Relaxed structures: Pmmn Cu3Sn(001) on P-3m1 TiTe2(0001)

5 cells of Cu3Sn(001) on 9 of TiTe2(0001), with [2-10] along [5-4-10]; the film is strained by −1.4% and −3.2% in the plane and +3.0% along its normal. The learned potential PET-MAD placed the film on the substrate, for up to three pairs of terminations. DFT then relaxed up to 6 Å on each side of the interface, with the rest of the substrate held and the rest of the film rigid, and the same atoms of each slab alone.

The interface (90 Cu, 30 Sn, 36 Te and 18 Ti atoms), relaxed in r2SCAN+rVV10:
174
Lattice="-1.8912 9.8268 0 -11.347 0 0 0 0 40.32" pbc="T T F"
Te -9.462 1.087 7.278
Te -5.68 1.087 7.278
Te -1.898 1.087 7.278
Te -11.353 4.363 7.278
Te -7.571 4.363 7.278
Te -3.789 4.363 7.278
Te -9.462 7.639 7.278
Te -5.68 7.639 7.278
Te -1.898 7.639 7.278
Ti -9.467 3.262 8.995
Ti -5.684 3.262 8.995
Ti -1.902 3.262 8.995
Ti -11.358 6.538 8.995
Ti -7.576 6.538 8.995
Ti -3.793 6.538 8.995
Ti -9.467 9.813 8.995
Ti -5.684 9.813 8.995
Ti -1.902 9.813 8.995
Te -11.354 2.182 10.703
Te -7.572 2.182 10.703
Te -3.79 2.182 10.703
Te -9.463 5.458 10.703
Te -5.681 5.458 10.703
Te -1.899 5.458 10.703
Te -11.354 8.733 10.703
Te -7.572 8.733 10.703
Te -3.79 8.733 10.703
Te -5.686 1.117 13.818
Te -1.863 1.12 13.821
Te -3.796 4.411 13.826
Te -5.66 7.652 13.82
Te -9.461 1.118 13.866
Te -11.302 4.39 13.864
Te -7.562 4.362 13.851
Te -9.441 7.662 13.853
Te -1.9 7.694 13.857
Ti -3.768 0.025 15.443
Ti -7.558 0.035 15.516
Ti -5.657 3.286 15.517
Ti -1.891 3.329 15.45
Ti -7.523 6.529 15.498
Ti -11.35 6.609 15.497
Ti -3.784 6.586 15.534
Ti -11.351 0.037 15.56
Ti -9.418 3.25 15.566
Te -7.536 8.753 17.138
Te -3.77 2.209 17.154
Te -9.442 5.487 17.185
Te -1.909 5.488 17.18
Te -11.354 8.75 17.227
Te -11.396 2.249 17.26
Te -7.505 2.155 17.29
Te -5.652 5.457 17.26
Te -3.828 8.788 17.252
Sn -4.663 0.193 19.849
Sn -3.139 4.074 19.848
Sn -8.091 6.077 19.946
Sn -1.618 7.977 19.939
Sn -9.586 2.11 20.004
Cu -5.602 5.106 20
Cu -4.082 8.986 20.008
Cu -7.112 1.199 20.108
Cu -0.683 3.071 20.154
Cu -10.517 7.039 20.31
Cu -0.249 0.618 20.907
Cu -2.605 1.595 20.859
Cu -5.194 2.664 20.875
Cu -7.555 3.623 20.886
Cu -10.082 4.569 20.918
Cu -1.108 5.524 20.889
Cu -3.674 6.554 20.882
Cu -6.028 7.529 20.852
Cu -8.573 8.545 20.882
Cu -10.949 9.493 20.9
Cu -5.868 0.644 22.31
Cu -1.938 3.596 22.317
Cu -4.374 4.585 22.292
Cu -6.797 5.558 22.329
Cu -2.884 8.508 22.333
Cu -5.316 9.484 22.281
Cu -8.317 1.636 22.376
Cu -10.814 2.6 22.39
Cu -9.257 6.519 22.41
Cu -11.779 7.547 22.399
Cu -3.897 2.116 22.986
Cu -2.394 6.048 23.021
Cu -7.288 8.019 23.015
Cu -10.326 0.161 23.065
Cu -8.803 4.08 23.069
Sn -1.456 1.13 23.359
Sn -6.338 3.106 23.36
Sn -11.284 5.061 23.36
Sn -4.844 7.037 23.358
Sn -9.748 8.998 23.357
Sn -4.649 0.156 24.77
Sn -9.569 2.118 24.808
Sn -3.142 4.081 24.772
Sn -8.048 6.052 24.8
Sn -1.634 8.014 24.799
Cu -7.111 1.137 25.08
Cu -0.68 3.097 25.085
Cu -5.595 5.068 25.088
Cu -10.514 7.031 25.074
Cu -4.085 8.995 25.092
Cu -0.224 0.649 25.761
Cu -2.651 1.623 25.758
Cu -5.141 2.614 25.761
Cu -7.568 3.588 25.758
Cu -10.058 4.579 25.761
Cu -1.138 5.553 25.758
Cu -3.628 6.545 25.761
Cu -6.055 7.519 25.758
Cu -8.545 8.51 25.761
Cu -10.972 9.484 25.758
Cu -5.864 0.64 27.261
Cu -8.355 1.631 27.259
Cu -10.781 2.606 27.261
Cu -1.925 3.597 27.259
Cu -4.351 4.571 27.261
Cu -6.842 5.562 27.259
Cu -9.268 6.536 27.261
Cu -11.759 7.527 27.259
Cu -2.838 8.502 27.261
Cu -5.329 9.493 27.259
Cu -10.325 0.153 27.962
Cu -3.895 2.118 27.962
Cu -8.812 4.084 27.962
Cu -2.382 6.049 27.962
Cu -7.299 8.014 27.962
Sn -1.437 1.137 28.213
Sn -6.354 3.102 28.213
Sn -11.271 5.067 28.213
Sn -4.841 7.033 28.213
Sn -9.758 8.998 28.213
Sn -4.654 0.154 29.67
Sn -9.571 2.119 29.67
Sn -3.141 4.084 29.67
Sn -8.058 6.05 29.67
Sn -1.628 8.015 29.67
Cu -7.113 1.137 29.987
Cu -0.683 3.102 29.987
Cu -5.6 5.068 29.987
Cu -10.517 7.033 29.987
Cu -4.087 8.998 29.987
Cu -0.245 0.657 30.633
Cu -2.633 1.615 30.63
Cu -5.162 2.622 30.633
Cu -7.55 3.581 30.63
Cu -10.079 4.588 30.633
Cu -1.12 5.546 30.63
Cu -3.649 6.553 30.633
Cu -6.037 7.511 30.63
Cu -8.566 8.518 30.633
Cu -10.954 9.477 30.63
Cu -5.855 0.634 32.135
Cu -8.366 1.639 32.133
Cu -10.772 2.6 32.135
Cu -1.935 3.604 32.133
Cu -4.342 4.565 32.135
Cu -6.853 5.57 32.133
Cu -9.259 6.53 32.135
Cu -11.77 7.535 32.133
Cu -2.829 8.496 32.135
Cu -5.34 9.501 32.133
Cu -10.324 0.154 32.736
Cu -3.894 2.12 32.736
Cu -8.811 4.085 32.736
Cu -2.381 6.05 32.736
Cu -7.298 8.016 32.736
Sn -1.439 1.139 33.145
Sn -6.356 3.104 33.145
Sn -11.273 5.07 33.145
Sn -4.843 7.035 33.145
Sn -9.76 9.001 33.145

The strained slab of Pmmn Cu3Sn(001) alone (90 Cu and 30 Sn atoms), relaxed in r2SCAN+rVV10:
120
Lattice="-1.8912 9.8268 0 -11.347 0 0 0 0 26.88" pbc="T T F"
Sn -4.636 0.15 6.753
Sn -9.553 2.115 6.753
Sn -3.123 4.08 6.754
Sn -8.04 6.045 6.754
Sn -1.61 8.011 6.753
Cu -7.094 1.132 7.189
Cu -0.664 3.097 7.19
Cu -5.581 5.063 7.19
Cu -10.498 7.027 7.19
Cu -4.068 8.993 7.189
Cu -0.209 0.648 7.792
Cu -2.632 1.615 7.793
Cu -5.126 2.614 7.794
Cu -7.549 3.581 7.793
Cu -10.043 4.579 7.793
Cu -1.119 5.546 7.794
Cu -3.612 6.544 7.795
Cu -6.036 7.511 7.793
Cu -8.53 8.51 7.793
Cu -10.952 9.477 7.792
Cu -5.828 0.628 9.278
Cu -8.36 1.635 9.278
Cu -10.745 2.593 9.279
Cu -1.93 3.601 9.279
Cu -4.315 4.559 9.28
Cu -6.847 5.566 9.279
Cu -9.232 6.524 9.279
Cu -11.764 7.531 9.279
Cu -2.802 8.489 9.278
Cu -5.334 9.497 9.278
Cu -10.308 0.148 9.946
Cu -3.878 2.114 9.948
Cu -8.795 4.079 9.948
Cu -7.283 8.01 9.947
Cu -2.365 6.045 9.951
Sn -1.419 1.131 10.263
Sn -6.337 3.096 10.263
Sn -11.254 5.062 10.263
Sn -4.824 7.028 10.263
Sn -9.741 8.993 10.263
Sn -4.636 0.149 11.716
Sn -9.553 2.114 11.715
Sn -3.123 4.079 11.717
Sn -8.04 6.045 11.716
Sn -1.61 8.011 11.716
Cu -7.094 1.131 11.992
Cu -0.664 3.097 11.991
Cu -5.581 5.062 11.99
Cu -10.498 7.027 11.991
Cu -4.069 8.993 11.992
Cu -0.208 0.645 12.684
Cu -2.635 1.619 12.681
Cu -5.125 2.61 12.684
Cu -7.552 3.584 12.681
Cu -10.043 4.575 12.684
Cu -1.122 5.549 12.681
Cu -3.612 6.541 12.684
Cu -6.039 7.515 12.681
Cu -8.53 8.506 12.684
Cu -10.956 9.48 12.681
Cu -5.848 0.636 14.183
Cu -8.339 1.627 14.182
Cu -10.765 2.602 14.183
Cu -1.909 3.593 14.182
Cu -4.335 4.567 14.183
Cu -6.826 5.558 14.182
Cu -9.252 6.532 14.183
Cu -11.743 7.524 14.182
Cu -2.822 8.498 14.183
Cu -5.313 9.489 14.182
Cu -10.309 0.149 14.885
Cu -3.879 2.114 14.885
Cu -8.796 4.08 14.885
Cu -2.367 6.045 14.885
Cu -7.284 8.01 14.885
Sn -1.421 1.133 15.136
Sn -6.338 3.098 15.136
Sn -11.255 5.064 15.136
Sn -4.825 7.029 15.136
Sn -9.742 8.994 15.136
Sn -4.638 0.15 16.592
Sn -9.555 2.115 16.592
Sn -3.125 4.08 16.592
Sn -8.042 6.046 16.592
Sn -1.612 8.011 16.592
Cu -7.097 1.133 16.909
Cu -0.667 3.098 16.909
Cu -5.584 5.064 16.909
Cu -10.501 7.029 16.909
Cu -4.071 8.994 16.909
Cu -0.229 0.653 17.556
Cu -2.617 1.611 17.552
Cu -5.146 2.618 17.556
Cu -7.534 3.577 17.552
Cu -10.063 4.583 17.556
Cu -1.104 5.542 17.552
Cu -3.633 6.549 17.556
Cu -6.021 7.508 17.552
Cu -8.55 8.514 17.556
Cu -10.938 9.473 17.552
Cu -5.84 0.63 19.057
Cu -8.35 1.635 19.055
Cu -10.757 2.596 19.057
Cu -1.92 3.6 19.055
Cu -4.327 4.561 19.057
Cu -6.837 5.566 19.055
Cu -9.244 6.526 19.057
Cu -11.754 7.531 19.055
Cu -2.814 8.492 19.057
Cu -5.324 9.497 19.055
Cu -10.309 0.15 19.658
Cu -3.879 2.116 19.658
Cu -8.796 4.081 19.658
Cu -2.366 6.046 19.658
Cu -7.283 8.012 19.658
Sn -1.423 1.135 20.067
Sn -6.34 3.1 20.067
Sn -11.257 5.066 20.067
Sn -4.827 7.031 20.067
Sn -9.744 8.996 20.067
